Relaxed structures from a DFT study of an O vacancy near the interface of amorphous Al2O3 on amorphous InGa3Zn2O8

They can include metastable forms and reference structures, such as a clean host or a free molecule. Learned potentials proposed many of the starting structures, and made any amorphous part.

A reaction's end (Al52Ga30HIn10O157Zn20, charge +1), relaxed in HSE06:
270
Lattice="11 0 0 0 11 0 0 0 25.3497" pbc="T T T"
Ga 8.314 3.888 0.237
O 0.217 9.788 0.222
In 2.515 3.849 0.481
Zn 3.531 0.636 0.69
Ga 9.554 8.908 0.86
O 5.559 7.171 0.953
Zn 7.976 0.961 1.1
Ga 5.486 5.183 1.067
Ga 3.372 7.298 1.056
O 5.743 3.202 1.246
O 3.638 5.432 1.202
In 10.976 6.088 1.245
O 1.494 7.663 1.187
O 8.915 5.322 1.295
O 8.901 2.694 1.601
O 2.913 2.247 1.722
O 3.221 10.056 1.721
O 0.227 0.817 1.772
Zn 10.921 2.722 1.781
Zn 1.356 9.686 1.863
O 8.897 10.402 1.96
O 6.387 0.446 2.154
O 9.853 7.694 2.311
O 0.684 4.38 2.377
Ga 5.938 2.116 2.68
Zn 8.271 6.406 2.831
O 3.838 7.79 2.827
O 5.962 5.465 2.881
O 7.213 7.987 3.136
Ga 10.159 0.206 3.205
Zn 8.654 3.691 3.252
Ga 5.563 7.273 3.29
In 7.187 9.993 3.427
Ga 2.774 1.973 3.514
Ga 3.74 9.789 3.451
O 0.312 9.733 3.589
O 4.59 2.512 3.928
O 7.242 2.494 3.937
O 0.934 6.658 3.88
Zn 4.754 4.568 4.028
Ga 10.677 7.979 3.959
O 2.773 0.287 4.112
Ga 1.221 4.767 4.11
O 9.978 1.815 4.214
O 8.7 5.221 4.337
O 5.34 9.751 4.337
Zn 2.764 7.087 4.404
O 1.7 2.906 4.619
O 3.056 5.157 4.724
O 8.681 10.667 4.772
O 5.089 7.209 5.148
O 2.897 8.888 5.073
Zn 1.521 10.29 5.123
Ga 8.288 1.526 5.162
Ga 5.473 2.418 5.617
O 9.998 7.978 5.63
O 5.899 4.223 5.694
Zn 10.717 2.847 5.851
O 0.5 4.666 5.856
O 6.648 1.079 6.046
Ga 4.587 8.848 5.963
In 7.811 4.953 6.235
O 8.759 2.814 6.485
Zn 4.809 5.885 6.463
In 2.424 3.86 6.564
Zn 10.736 6.309 6.618
In 9.138 9.582 6.668
O 0.487 10.285 6.688
O 4.029 2.43 6.762
O 4.551 10.436 6.968
O 7.119 9.173 7.174
Ga 6.318 10.801 7.397
O 0.97 2.435 7.459
O 9.184 5.697 7.498
O 1.331 7.061 7.46
O 6.324 6.02 7.669
Zn 1.488 0.55 7.795
O 3.623 5.094 7.758
O 4.224 8.051 7.798
Ga 0.833 8.739 7.775
O 8.864 0.244 8.078
Ga 4.455 1.935 8.472
In 8.079 2.217 8.489
O 10.101 8.83 8.469
O 6.153 1.2 8.659
Zn 2.872 6.701 8.71
Ga 3.871 9.803 8.654
In 6.198 7.839 8.766
O 2.023 9.59 8.832
O 3.187 0.731 8.901
Ga 5.48 4.842 8.97
O 7.147 3.99 9.063
Ga 0.395 2.739 9.222
Zn 8.796 5.119 9.271
O 9.678 3.22 9.545
O 5.532 9.748 9.562
O 0.27 0.874 9.708
O 4.513 3.316 9.667
O 1.616 3.972 9.843
Ga 9.609 10.942 9.788
Ga 9.498 7.922 9.933
O 4.888 6.311 9.977
O 7.775 7.352 9.993
Zn 1.948 0.07 10.369
O 10.045 6.245 10.404
Zn 6.334 0.272 10.546
O 8.245 1.03 10.556
O 2.076 6.94 10.607
Ga 3.095 3.38 10.83
O 9.813 9.489 10.992
In 0.731 5.416 11.199
O 3.02 9.794 11.287
O 2.47 1.772 11.499
In 9.19 2.613 11.686
Zn 7.884 6.329 11.754
Ga 4.494 6.372 11.777
Ga 2.22 8.288 11.882
O 3.588 4.687 12.045
O 5.362 1.034 12.052
O 0.017 3.564 12.07
O 8.219 4.461 12.141
O 6.121 6.918 12.437
Zn 3.72 0.157 12.489
O 10.333 1.087 12.82
Ga 1.109 1.564 12.787
Ga 9.893 9.128 12.851
O 3.528 7.483 12.959
O 8.546 7.86 12.981
O 0.669 8.356 12.996
O 0.685 5.677 13.3
Ga 6.225 1.877 13.399
O 2.025 0.076 13.479
Ga 6.79 8.265 13.544
O 8.068 2.12 13.613
O 6.029 3.683 13.694
Al 0.187 4.086 13.835
Al 7.865 4.102 13.833
Zn 4.152 4.155 13.774
O 6.609 10.056 13.783
O 1.407 2.814 14.039
Al 0.754 7.094 14.282
O 9.751 10.054 14.437
Ga 9.491 0.971 14.576
O 9.575 4.037 14.591
O 7.55 5.62 14.807
Al 3.789 7.519 14.794
O 4.252 5.733 15.017
O 5.566 1.386 15.111
O 5.817 7.64 15.093
O 3.433 9.319 15.079
Al 2.08 10.506 15.113
O 2.149 6.836 15.273
O 10.393 7.325 15.343
Al 6.532 10.874 15.31
O 3.355 3.463 15.514
Al 5.925 5.821 15.62
Al 8.829 6.536 15.716
Al 1.551 2.539 15.813
O 8.118 0.412 15.91
O 10.611 1.929 15.891
O 0.879 4.321 15.867
Al 2.584 5.158 15.864
Al 10.014 9.041 15.944
O 2.372 0.978 16.035
O 0.757 9.699 16.009
O 8.325 8.251 16.078
Al 4.871 2.736 16.151
Al 9.929 3.605 16.367
O 5.902 4.162 16.482
O 5.807 9.844 16.517
Al 6.652 8.25 16.718
Al 4.144 9.381 16.712
O 9.111 5.229 16.925
O 8.221 2.92 16.958
O 4.162 7.678 17.034
O 6.788 6.409 17.173
Al 7.434 4.469 17.33
Al 8.097 1.258 17.464
O 4.439 1.992 17.648
O 2.689 5.322 17.613
O 3.026 10.239 17.647
Al 1.27 9.681 17.726
O 1.678 2.598 17.762
Al 2.819 1.068 17.899
O 10.294 9.175 18.05
Al 2.98 6.999 18.142
O 10.477 3.523 18.192
O 1.535 8.013 18.179
O 6.667 0.685 18.341
Al 1.327 4.358 18.375
O 6.952 8.592 18.448
O 9.483 0.845 18.482
Al 0.057 1.828 18.505
O 1.035 0.236 18.573
O 0.288 5.797 18.608
Al 9.617 5.123 18.891
Al 7.387 6.9 18.896
Al 10.883 7.522 18.852
O 9.135 6.928 19.021
O 7.66 4.827 19.058
Al 5.256 1.633 19.2
Al 9.554 10.27 19.339
Al 6.502 10.133 19.353
O 3.54 1.005 19.655
O 4.884 9.408 19.736
O 3.576 6.81 19.779
O 6.022 3.023 20.136
O 1.998 4.235 20.117
O 6.124 6.497 20.099
O 0.587 1.908 20.218
O 8.052 10.072 20.244
Al 1.092 0.171 20.473
Al 6.39 4.763 20.468
O 5.838 0.566 20.637
O 9.941 4.82 20.62
O 0.284 7.715 20.572
O 2.277 9.805 20.631
Al 5.028 7.856 20.657
Al 3.938 10.586 20.686
O 10.541 10.35 20.758
Al 3.001 5.538 20.853
Al 1.302 3.055 21.279
Al 0.002 6.13 21.373
Al 6.654 1.946 21.485
Al 1.836 8.214 21.514
O 4.431 4.779 21.604
O 1.747 6.277 21.849
O 6.307 8.583 21.762
O 3.689 8.069 21.92
Al 7.679 9.584 21.919
O 8.348 2.336 22.006
O 7.366 4.836 21.99
Al 9.19 4.244 22.169
O 1.075 0.412 22.274
O 2.698 2.495 22.315
O 0.166 3.694 22.436
O 4.01 10.96 22.512
Al 10.71 10.161 22.574
Al 4.159 3.421 22.691
O 9.839 6.168 22.671
O 9.181 9.026 22.698
O 7.172 0.073 22.923
O 5.671 2.509 22.853
O 0.934 8.836 23.025
Al 2.534 0.828 23.065
Al 6.751 5.62 23.419
Al 8.471 1.299 23.454
Al 4.323 8.073 23.512
Al 5.458 10.901 23.605
Al 9.273 7.505 23.66
O 5.599 6.856 23.764
O 9.975 0.429 23.878
O 9.283 3.954 24.028
H 7.95 6.523 24.01
Al 0.043 3.844 24.146
O 5.377 9.293 24.335
O 4.081 3.573 24.445
O 2.981 7.921 24.638
O 2.089 0.524 24.708
O 7.566 2.003 24.832
Al 5.714 2.655 24.788
Al 1.143 8.302 24.755
O 5.061 0.987 24.913
O 6.612 4.567 24.86
O 0.99 5.027 25.019
O 10.473 7.509 24.962
Al 6.411 8.015 25.03
O 8.086 8.489 25.145
Al 0.365 0.657 25.229
O 0.421 2.485 25.172

A reaction's end (Al52Ga30HIn10O157Zn20, charge +1), relaxed in HSE06:
270
Lattice="11 0 0 0 11 0 0 0 25.3497" pbc="T T T"
Ga 8.402 3.96 0.13
O 0.257 9.827 0.223
In 2.595 3.928 0.436
Zn 3.556 0.706 0.687
Ga 9.606 8.976 0.915
Ga 5.575 5.231 1.002
O 5.655 7.209 0.964
Ga 3.396 7.338 1.031
Zn 8.029 1.029 1.096
O 5.758 3.229 1.193
O 8.976 5.37 1.244
O 3.715 5.486 1.165
O 1.512 7.695 1.19
In 0.004 6.14 1.273
O 8.963 2.766 1.513
O 0.274 0.894 1.728
O 2.909 2.323 1.697
Zn 10.987 2.798 1.688
O 3.261 10.124 1.716
Zn 1.409 9.716 1.849
O 8.957 10.485 1.992
O 6.437 0.496 2.131
O 0.7 4.431 2.387
O 9.885 7.748 2.353
Ga 5.976 2.169 2.646
O 6.021 5.482 2.841
Zn 8.311 6.446 2.811
O 3.881 7.843 2.781
Ga 10.236 0.286 3.18
Zn 8.71 3.732 3.186
Ga 5.612 7.302 3.198
O 7.265 8.025 3.172
Ga 3.784 9.854 3.44
In 7.231 10.039 3.409
Ga 2.796 2.034 3.493
O 0.361 9.797 3.582
O 7.301 2.541 3.88
O 4.622 2.558 3.894
O 0.978 6.71 3.89
Zn 4.79 4.623 3.988
Ga 10.73 8.04 3.981
O 2.808 0.351 4.101
Ga 1.25 4.815 4.113
O 10.012 1.859 4.201
O 8.749 5.247 4.301
O 5.381 9.819 4.33
Zn 2.829 7.126 4.359
O 1.728 2.95 4.618
O 3.091 5.191 4.705
O 8.688 10.713 4.798
O 2.935 8.934 5.035
Ga 8.308 1.572 5.132
O 5.103 7.237 5.084
Zn 1.573 10.342 5.125
Ga 5.465 2.465 5.6
O 5.917 4.259 5.664
O 10.06 8.034 5.656
Zn 10.736 2.891 5.841
O 0.529 4.708 5.858
Ga 4.625 8.875 5.925
O 6.658 1.146 6.026
In 7.835 4.977 6.186
Zn 4.832 5.936 6.429
O 8.774 2.858 6.458
In 2.443 3.891 6.562
Zn 10.758 6.339 6.63
In 9.144 9.625 6.653
O 0.549 10.319 6.698
O 4.037 2.453 6.76
O 4.561 10.461 6.951
O 7.127 9.208 7.171
Ga 6.33 10.842 7.341
O 0.974 2.475 7.455
O 9.182 5.734 7.471
O 1.323 7.087 7.518
O 6.336 6.046 7.649
O 3.659 5.122 7.74
O 4.247 8.067 7.75
Zn 1.51 0.602 7.791
Ga 0.846 8.78 7.794
O 8.879 0.287 8.037
Ga 4.464 1.943 8.468
In 8.072 2.236 8.453
O 10.105 8.921 8.5
O 6.156 1.194 8.649
Ga 3.886 9.809 8.627
Zn 2.905 6.735 8.708
In 6.207 7.854 8.755
O 3.187 0.745 8.9
Ga 5.461 4.861 8.933
O 2.058 9.569 8.875
O 7.131 4.001 9.043
Ga 0.382 2.752 9.223
Zn 8.779 5.14 9.237
O 9.657 3.225 9.517
O 5.508 9.727 9.586
O 0.278 0.879 9.692
O 4.51 3.323 9.662
Ga 9.626 10.917 9.738
O 1.629 3.971 9.829
Ga 9.503 7.931 9.929
O 4.873 6.326 9.958
O 7.786 7.335 9.978
Zn 1.955 0.074 10.377
O 10.072 6.252 10.354
Zn 6.329 0.254 10.54
O 8.249 0.994 10.532
O 2.123 6.945 10.635
Ga 3.098 3.372 10.831
O 9.811 9.487 10.999
In 0.754 5.433 11.152
O 2.992 9.815 11.348
O 2.464 1.785 11.543
In 9.149 2.573 11.654
Zn 7.861 6.311 11.748
Ga 4.463 6.378 11.762
Ga 2.221 8.294 11.919
O 10.988 3.542 11.965
O 3.575 4.686 12.046
O 5.359 1.018 12.055
O 8.237 4.448 12.158
O 6.101 6.899 12.425
Zn 3.715 0.158 12.534
Ga 1.115 1.575 12.842
Ga 9.875 9.1 12.845
O 10.331 1.117 12.852
O 3.522 7.471 12.988
O 8.524 7.839 12.97
O 0.656 8.33 13.011
O 0.621 5.647 13.271
Ga 6.212 1.855 13.411
O 2.014 0.101 13.535
Ga 6.767 8.237 13.548
O 8.055 2.106 13.619
O 6.018 3.663 13.691
Al 0.054 4.056 13.672
Al 7.847 4.08 13.842
Zn 4.15 4.158 13.774
O 6.587 10.028 13.796
O 1.294 2.884 14.094
Al 0.729 7.047 14.274
O 9.736 10.029 14.427
Ga 9.472 0.951 14.589
O 9.571 4.032 14.616
O 7.534 5.594 14.813
Al 3.77 7.492 14.83
O 4.249 5.707 15.038
O 5.547 1.356 15.118
O 5.816 7.611 15.106
O 3.395 9.298 15.094
Al 2.041 10.482 15.159
O 2.122 6.765 15.26
O 10.369 7.281 15.334
Al 6.513 10.842 15.324
O 3.333 3.433 15.503
Al 5.919 5.789 15.641
Al 8.813 6.488 15.742
O 8.106 0.374 15.919
O 10.574 1.907 15.911
Al 1.472 2.514 15.862
Al 2.6 5.119 15.897
Al 9.991 8.997 15.921
O 0.707 9.67 16.047
O 2.321 0.966 16.059
O 8.319 8.213 16.098
Al 4.841 2.703 16.159
O 0.898 4.275 16.18
Al 9.898 3.575 16.416
O 5.879 4.125 16.496
O 5.787 9.81 16.532
Al 6.642 8.216 16.735
Al 4.117 9.367 16.725
O 8.185 2.876 16.962
O 9.072 5.189 16.954
O 4.127 7.656 17.001
O 6.768 6.373 17.193
Al 7.406 4.42 17.368
Al 8.085 1.216 17.48
O 4.403 1.943 17.648
O 2.73 5.314 17.638
O 2.964 10.2 17.644
O 1.635 2.521 17.836
Al 1.206 9.624 17.776
Al 2.774 1.026 17.923
Al 2.972 6.989 18.143
O 10.288 9.104 18.131
Al 1.267 4.342 18.218
O 1.501 7.951 18.202
O 6.649 0.637 18.34
O 10.391 3.455 18.26
O 9.463 0.805 18.514
O 6.956 8.544 18.463
O 0.99 0.189 18.632
Al 0.03 1.798 18.585
O 0.215 5.719 18.625
Al 7.364 6.843 18.931
Al 10.867 7.434 18.937
Al 9.568 5.05 18.997
O 7.616 4.767 19.101
O 9.104 6.858 19.137
Al 5.229 1.567 19.188
Al 6.488 10.079 19.354
Al 9.555 10.231 19.364
O 3.511 0.952 19.665
O 4.852 9.365 19.679
O 3.583 6.828 19.77
O 6.022 2.926 20.138
O 1.973 4.27 20.055
O 6.083 6.456 20.101
O 8.043 10.063 20.249
O 0.566 1.883 20.305
Al 1.081 0.125 20.513
Al 6.232 4.715 20.517
O 5.792 0.469 20.619
O 0.358 7.486 20.636
Al 5.017 7.839 20.639
O 2.252 9.755 20.641
Al 3.92 10.515 20.687
O 9.86 4.695 20.765
Al 3.046 5.511 20.783
O 10.54 10.28 20.793
Al 1.435 3.048 21.226
O 4.476 4.68 21.447
Al 6.603 1.815 21.474
Al 0.24 5.766 21.518
Al 1.856 8.146 21.542
O 6.312 8.556 21.706
O 1.945 6.252 21.93
H 9.938 7.298 21.904
O 3.719 8.121 21.913
Al 7.668 9.553 21.91
O 8.32 2.245 21.969
Al 8.857 3.994 22.049
O 7.268 4.82 22.014
O 1.075 0.382 22.31
O 2.784 2.436 22.257
O 0.588 4.05 22.401
O 4.014 10.923 22.519
Al 4.214 3.405 22.649
O 9.986 6.585 22.572
Al 10.707 10.119 22.607
O 9.146 9.059 22.748
O 5.698 2.47 22.837
O 7.137 0.071 22.881
O 0.945 8.819 23.031
Al 2.557 0.805 23.055
Al 8.455 1.211 23.451
Al 6.968 5.863 23.453
Al 4.328 8.042 23.512
Al 5.443 10.871 23.621
O 9.361 4.058 23.819
O 5.504 6.766 23.778
O 9.975 0.414 23.876
Al 9.033 7.563 23.855
Al 0.124 3.924 24.06
O 5.423 9.253 24.299
O 4.128 3.6 24.393
O 2.979 7.962 24.639
O 2.12 0.588 24.711
O 7.622 2.038 24.781
Al 5.759 2.671 24.754
O 6.723 4.628 24.83
Al 1.123 8.306 24.753
O 5.101 0.996 24.909
O 0.377 2.519 25.05
O 1.008 5.068 25.044
O 10.43 7.544 25.007
Al 6.491 7.977 24.972
Al 0.389 0.695 25.198
O 8.103 8.645 25.244
